Relaxed structures: Pt(001) on Li2SiO3(100) (lithium metasilicate structure)

The metal film is strained to fit the substrate, and the learned potential PET-MAD placed it. DFT then relaxed the substrate's upper half and the film's two nearest planes, with the rest of the film rigid.

The interface (24 Li, 36 O, 40 Pt and 12 Si atoms), relaxed in r2SCAN+rVV10:
112
Lattice="-5.3394 0 0 0 -13.9513 0 0 0 27.0839" pbc="T T F"
Li -4.538 -11.646 5.5
Li -0.801 -9.321 5.5
Li -4.538 -6.996 5.5
Li -0.801 -4.671 5.5
Li -4.538 -2.345 5.5
Li -0.801 -0.02 5.5
O -4.352 -13.513 5.651
O -0.987 -11.188 5.651
O -4.352 -8.863 5.651
O -0.987 -6.537 5.651
O -4.352 -4.212 5.651
O -0.987 -1.887 5.651
Si -3.597 -13.919 6.988
O -2.046 -13.251 6.983
Si -1.743 -11.593 6.989
O -3.294 -10.925 6.983
Si -3.597 -9.268 6.988
O -2.046 -8.6 6.983
Si -1.743 -6.943 6.989
O -3.294 -6.275 6.983
Si -3.597 -4.618 6.988
O -2.046 -3.95 6.983
Si -1.743 -2.292 6.989
O -3.294 -1.625 6.983
O -4.328 -13.541 8.359
O -1.012 -11.215 8.359
O -4.328 -8.89 8.359
O -1.012 -6.565 8.359
O -4.328 -4.24 8.359
O -1.012 -1.914 8.359
Li -0.838 -13.946 8.622
Li -4.501 -11.621 8.622
Li -0.838 -9.295 8.622
Li -4.501 -6.97 8.622
Li -0.838 -4.645 8.622
Li -4.501 -2.32 8.622
Li -1.869 -11.577 10.034
Li -3.534 -4.692 10.033
Li -1.848 -2.386 9.993
Li -3.493 -0.009 10.007
Li -3.51 -9.232 10.074
Li -1.829 -6.945 10.068
O -3.663 -1.909 10.243
O -1.663 -13.479 10.266
O -1.687 -4.309 10.266
O -3.737 -11.166 10.373
O -1.61 -8.9 10.387
O -3.718 -6.63 10.391
O -0.635 -1.655 11.524
Si -0.943 -4.598 11.649
O -4.727 -3.972 11.56
Si -4.432 -2.321 11.578
Si -0.945 -0.019 11.601
O -4.753 -13.271 11.673
Si -4.459 -11.631 11.717
O -0.671 -6.265 11.741
O -0.64 -10.92 11.821
Si -0.916 -9.266 11.777
Si -4.466 -6.912 11.775
O -4.728 -8.574 11.87
O -1.744 -13.678 12.944
O -1.683 -4.083 12.947
O -3.706 -1.953 12.932
O -3.645 -11.29 13.059
O -1.752 -8.805 13.071
O -3.701 -6.361 13.076
Li -1.854 -11.818 13.223
Li -3.488 -4.399 13.211
Li -1.871 -2.188 13.169
Li -3.555 -0.086 13.189
Li -3.509 -9.41 13.273
Li -1.903 -6.89 13.252
Pt -4.052 -11.665 15.332
Pt -1.351 -8.894 15.313
Pt -4.085 -6.149 15.313
Pt -1.356 -0.489 15.49
Pt -1.396 -6.082 15.65
Pt -4.035 -3.304 15.618
Pt -1.354 -3.28 15.57
Pt -1.369 -11.639 15.677
Pt -4.037 -8.872 15.667
Pt -4.037 -0.477 15.68
Pt -2.701 -13.024 17.54
Pt -0.01 -13.008 17.532
Pt -2.702 -10.243 17.53
Pt -0.037 -10.238 17.523
Pt -2.713 -7.468 17.527
Pt -0.052 -7.479 17.514
Pt -2.708 -4.695 17.535
Pt -0.001 -4.72 17.516
Pt -2.688 -1.885 17.547
Pt -0.05 -1.885 17.551
Pt -4.036 -11.647 19.52
Pt -1.366 -11.647 19.52
Pt -4.036 -8.857 19.52
Pt -1.366 -8.857 19.52
Pt -4.036 -6.067 19.52
Pt -1.366 -6.067 19.52
Pt -4.036 -3.277 19.52
Pt -1.366 -3.277 19.52
Pt -4.036 -0.486 19.52
Pt -1.366 -0.486 19.52
Pt -2.701 -13.043 21.483
Pt -0.031 -13.043 21.483
Pt -2.701 -10.252 21.483
Pt -0.031 -10.252 21.483
Pt -2.701 -7.462 21.483
Pt -0.031 -7.462 21.483
Pt -2.701 -4.672 21.483
Pt -0.031 -4.672 21.483
Pt -2.701 -1.881 21.483
Pt -0.031 -1.881 21.483

The substrate's slab alone (24 Li, 36 O and 12 Si atoms), relaxed in r2SCAN+rVV10:
72
Lattice="-5.3394 0 0 0 -13.9513 0 0 0 27.0839" pbc="T T F"
Li -4.538 -11.646 5.5
Li -0.801 -9.321 5.5
Li -4.538 -6.996 5.5
Li -0.801 -4.671 5.5
Li -4.538 -2.345 5.5
Li -0.801 -0.02 5.5
O -4.352 -13.513 5.651
O -0.987 -11.188 5.651
O -4.352 -8.863 5.651
O -0.987 -6.537 5.651
O -4.352 -4.212 5.651
O -0.987 -1.887 5.651
Si -3.597 -13.919 6.988
O -2.046 -13.251 6.983
Si -1.743 -11.593 6.989
O -3.294 -10.925 6.983
Si -3.597 -9.268 6.988
O -2.046 -8.6 6.983
Si -1.743 -6.943 6.989
O -3.294 -6.275 6.983
Si -3.597 -4.618 6.988
O -2.046 -3.95 6.983
Si -1.743 -2.292 6.989
O -3.294 -1.625 6.983
O -4.328 -13.541 8.359
O -1.012 -11.215 8.359
O -4.328 -8.89 8.359
O -1.012 -6.565 8.359
O -4.328 -4.24 8.359
O -1.012 -1.914 8.359
Li -0.838 -13.946 8.622
Li -4.501 -11.621 8.622
Li -0.838 -9.295 8.622
Li -4.501 -6.97 8.622
Li -0.838 -4.645 8.622
Li -4.501 -2.32 8.622
Li -3.503 -13.942 10.038
Li -1.835 -11.617 10.038
Li -3.503 -9.291 10.038
Li -1.835 -6.966 10.038
Li -3.503 -4.641 10.038
Li -1.835 -2.316 10.038
O -1.641 -13.542 10.306
O -3.697 -11.217 10.306
O -1.641 -8.892 10.306
O -3.697 -6.566 10.306
O -1.641 -4.241 10.306
O -3.697 -1.916 10.306
Si -0.923 -13.919 11.683
O -4.712 -13.252 11.694
Si -4.416 -11.594 11.683
O -0.627 -10.927 11.693
Si -0.923 -9.268 11.683
O -4.712 -8.601 11.694
Si -4.416 -6.943 11.683
O -0.627 -6.276 11.693
Si -0.923 -4.618 11.683
O -4.712 -3.951 11.694
Si -4.416 -2.293 11.683
O -0.627 -1.626 11.693
O -1.684 -13.51 13.016
O -3.656 -11.185 13.017
O -1.684 -8.86 13.016
O -3.656 -6.534 13.017
O -1.684 -4.209 13.016
O -3.656 -1.884 13.017
Li -1.869 -11.644 13.169
Li -3.47 -9.319 13.17
Li -1.869 -6.993 13.169
Li -3.47 -4.668 13.17
Li -1.869 -2.343 13.169
Li -3.47 -0.018 13.17

The strained film alone (40 Pt atoms), relaxed in r2SCAN+rVV10:
40
Lattice="-5.3394 0 0 0 -13.9513 0 0 0 27.0839" pbc="T T F"
Pt -4.24 -11.656 15.416
Pt -1.57 -11.656 15.416
Pt -4.24 -8.865 15.416
Pt -1.57 -8.865 15.416
Pt -4.24 -6.075 15.416
Pt -1.57 -6.075 15.416
Pt -4.24 -3.285 15.416
Pt -1.57 -3.285 15.416
Pt -4.24 -0.495 15.416
Pt -1.57 -0.495 15.416
Pt -2.904 -13.049 17.38
Pt -0.234 -13.049 17.38
Pt -2.904 -10.258 17.38
Pt -0.234 -10.258 17.38
Pt -2.904 -7.468 17.38
Pt -0.234 -7.468 17.38
Pt -2.904 -4.678 17.38
Pt -0.234 -4.678 17.38
Pt -2.904 -1.888 17.38
Pt -0.234 -1.888 17.38
Pt -4.237 -11.65 19.368
Pt -1.568 -11.65 19.368
Pt -4.237 -8.86 19.368
Pt -1.568 -8.86 19.368
Pt -4.237 -6.07 19.368
Pt -1.568 -6.07 19.368
Pt -4.237 -3.28 19.368
Pt -1.568 -3.28 19.368
Pt -4.237 -0.489 19.368
Pt -1.568 -0.489 19.368
Pt -2.903 -13.045 21.331
Pt -0.233 -13.045 21.331
Pt -2.903 -10.255 21.331
Pt -0.233 -10.255 21.331
Pt -2.903 -7.465 21.331
Pt -0.233 -7.465 21.331
Pt -2.903 -4.675 21.331
Pt -0.233 -4.675 21.331
Pt -2.903 -1.884 21.331
Pt -0.233 -1.884 21.331
